Relaxed crystal structures

V5O12 (Imm2), relaxed in r2SCAN:
{"group": "Imm2", "cell": {"a": 8.049, "b": 12.469, "c": 3.919}, "sites": [["V", "2a", 0, 0, 0.53], ["V", "4c", 0.2835, 0, 0.0728], ["V", "4d", 0, 0.1831, 0.0321], ["O", "2a", 0, 0, 1.0149], ["O", "2b", 0.5, 0, 0.0335], ["O", "8e", 0.2193, 0.1356, 0.0051], ["O", "4c", 0.2443, 0, 0.5046], ["O", "4d", 0, 0.1469, 0.5001], ["O", "4d", 0, 0.3084, 0.01]]}

PbW2O7 (Fmm2), relaxed in r2SCAN:
{"group": "Fmm2", "cell": {"a": 17.462, "b": 5.434, "c": 5.463}, "sites": [["Pb", "4a", 0, 0, 0.555], ["W", "8d", 0.1315, 0, 0.0236], ["O", "4a", 0, 0, -0.0125], ["O", "8d", 0.2281, 0, 0.0082], ["O", "16e", 0.1153, 0.2547, 0.2489]]}

LiV2O5 (Pm), relaxed in r2SCAN:
{"group": "Pm", "cell": {"a": 7.723, "b": 3.649, "c": 6.292, "beta": 92.24}, "sites": [["Li", "1a", 0.21, 0, 0.56], ["Li", "1a", 0.4304, 0, 1.0897], ["V", "1a", 0.6091, 0, 0.6883], ["V", "1a", 0.778, 0, 0.2405], ["V", "1b", 0.105, 0.5, 0.1855], ["V", "1b", -0.0672, 0.5, 0.6447], ["O", "1b", 0.0174, -0.5, 0.8891], ["O", "1a", 0.0358, 0, 0.1995], ["O", "1a", 0.6888, 0, -0.0039], ["O", "1a", 0.4059, 0, 0.7486], ["O", "1a", 0.8921, 0, 0.5973], ["O", "1b", 0.8319, 0.5, 0.2841], ["O", "1b", 0.6861, 0.5, 0.6848], ["O", "1b", 0.3127, 0.5, 1.1403], ["O", "1a", 0.5906, 0, 0.3859], ["O", "1b", 0.1267, 0.5, 0.4947]]}

ThV2O7 (I4/mmm), relaxed in r2SCAN:
{"group": "I4/mmm", "cell": {"a": 3.657, "c": 18.252}, "sites": [["Th", "2a", 0, 0, 0], ["V", "4e", 0, 0, 0.372], ["O", "2b", 0, 0, 0.5], ["O", "4e", 0, 0, 0.2866], ["O", "8g", 0, 0.5, 0.0992]]}

V2O5 (Cm), no spin, relaxed in r2SCAN:
{"group": "Cm", "cell": {"a": 18.353, "b": 3.539, "c": 6.469, "beta": 109.16}, "sites": [["V", "2a", 0.969, 0, 0.959], ["V", "2a", 0.6485, 0, 0.2891], ["V", "2a", 0.5708, 0, 0.7504], ["V", "2a", 0.4276, 0, 0.2913], ["O", "2a", 0.4919, 0, 0.0388], ["O", "2a", 0.8863, 0, 0.7891], ["O", "2a", 0.0417, 0, 0.801], ["O", "2a", 0.9507, 0, 0.2326], ["O", "2a", 0.1165, 0, 0.263], ["O", "2a", 0.7365, 0, 0.4151], ["O", "2a", 0.6446, 0, 0.9938], ["O", "2a", 0.6098, 0, 0.5585], ["O", "2a", 0.3374, 0, 0.219], ["O", "2a", 0.4615, 0, 0.5672]]}

La2V3O9 (P4/mmm), relaxed in r2SCAN:
{"group": "P4/mmm", "cell": {"a": 3.786, "c": 11.704}, "sites": [["La", "2g", 0, 0, 0.1832], ["V", "1c", 0.5, 0.5, 0], ["V", "2h", 0.5, 0.5, 0.3509], ["O", "1d", 0.5, 0.5, 0.5], ["O", "2f", 0, 0.5, 0], ["O", "2h", 0.5, 0.5, 0.1661], ["O", "4i", 0, 0.5, 0.3246]]}

Sr3V4O12 (P4/mmm), relaxed in r2SCAN:
{"group": "P4/mmm", "cell": {"a": 3.77, "c": 15.493}, "sites": [["Sr", "1c", 0.5, 0.5, 0], ["Sr", "2h", 0.5, 0.5, 0.2602], ["V", "2g", 0, 0, 0.1282], ["V", "2g", 0, 0, 0.3877], ["O", "1a", 0, 0, 0], ["O", "4i", 0, 0.5, 0.123], ["O", "2g", 0, 0, 0.243], ["O", "4i", 0, 0.5, 0.3714], ["O", "1b", 0, 0, 0.5]]}

ThV2O6 (P4/mmm), relaxed in r2SCAN:
{"group": "P4/mmm", "cell": {"a": 3.764, "c": 7.665}, "sites": [["Th", "1a", 0, 0, 0], ["V", "2h", 0.5, 0.5, 0.2715], ["O", "1c", 0.5, 0.5, 0], ["O", "1d", 0.5, 0.5, 0.5], ["O", "4i", 0, 0.5, 0.2237]]}

ThV2O6 (Cmmm), relaxed in r2SCAN:
{"group": "Cmmm", "cell": {"a": 7.439, "b": 7.648, "c": 7.651}, "sites": [["Th", "4i", 0, 0.2496, 0], ["V", "8o", 0.2449, 0, 0.274], ["O", "4g", 0.1998, 0, 0], ["O", "4h", 0.2824, 0, 0.5], ["O", "4k", 0, 0, 0.2825], ["O", "4l", 0, 0.5, 0.1941], ["O", "8m", 0.25, 0.25, 0.2183]]}

Th2V4O13 (I4/mmm), relaxed in r2SCAN:
{"group": "I4/mmm", "cell": {"a": 3.718, "c": 33.058}, "sites": [["Th", "4e", 0.5, 0.5, 0.1174], ["V", "4e", 0, 0, 0.0532], ["V", "4e", 0, 0, 0.1853], ["O", "2a", 0, 0, 0], ["O", "8g", 0, 0.5, 0.0632], ["O", "4e", 0, 0, 0.1153], ["O", "8g", 0, 0.5, 0.1695], ["O", "4e", 0, 0, 0.2324]]}

ThV2O6 (Cmmm), relaxed in r2SCAN+U:
{"group": "Cmmm", "cell": {"a": 7.446, "b": 7.66, "c": 7.658}, "sites": [["Th", "4i", 0, 0.2497, 0], ["V", "8o", 0.2448, 0, 0.2737], ["O", "4g", 0.1992, 0, 0], ["O", "4h", 0.2827, 0, 0.5], ["O", "4k", 0, 0, 0.283], ["O", "4l", 0, 0.5, 0.1936], ["O", "8m", 0.25, 0.25, 0.2176]]}

ThV2O6 (C2/m), relaxed in r2SCAN:
{"group": "C2/m", "cell": {"a": 7.425, "b": 7.7, "c": 7.683, "beta": 90.57}, "sites": [["Th", "4g", 0, 0.2504, 0], ["V", "4i", 0.233, 0, 0.7371], ["V", "4i", 0.2598, 0, 0.2844], ["O", "4i", -0.0009, 0, 0.7198], ["O", "4i", 0.1997, 0, 0.996], ["O", "4i", 0.2939, 0, 0.4988], ["O", "4i", 0.4955, 0, 0.8078], ["O", "8j", 0.2466, 0.2534, 0.7852]]}
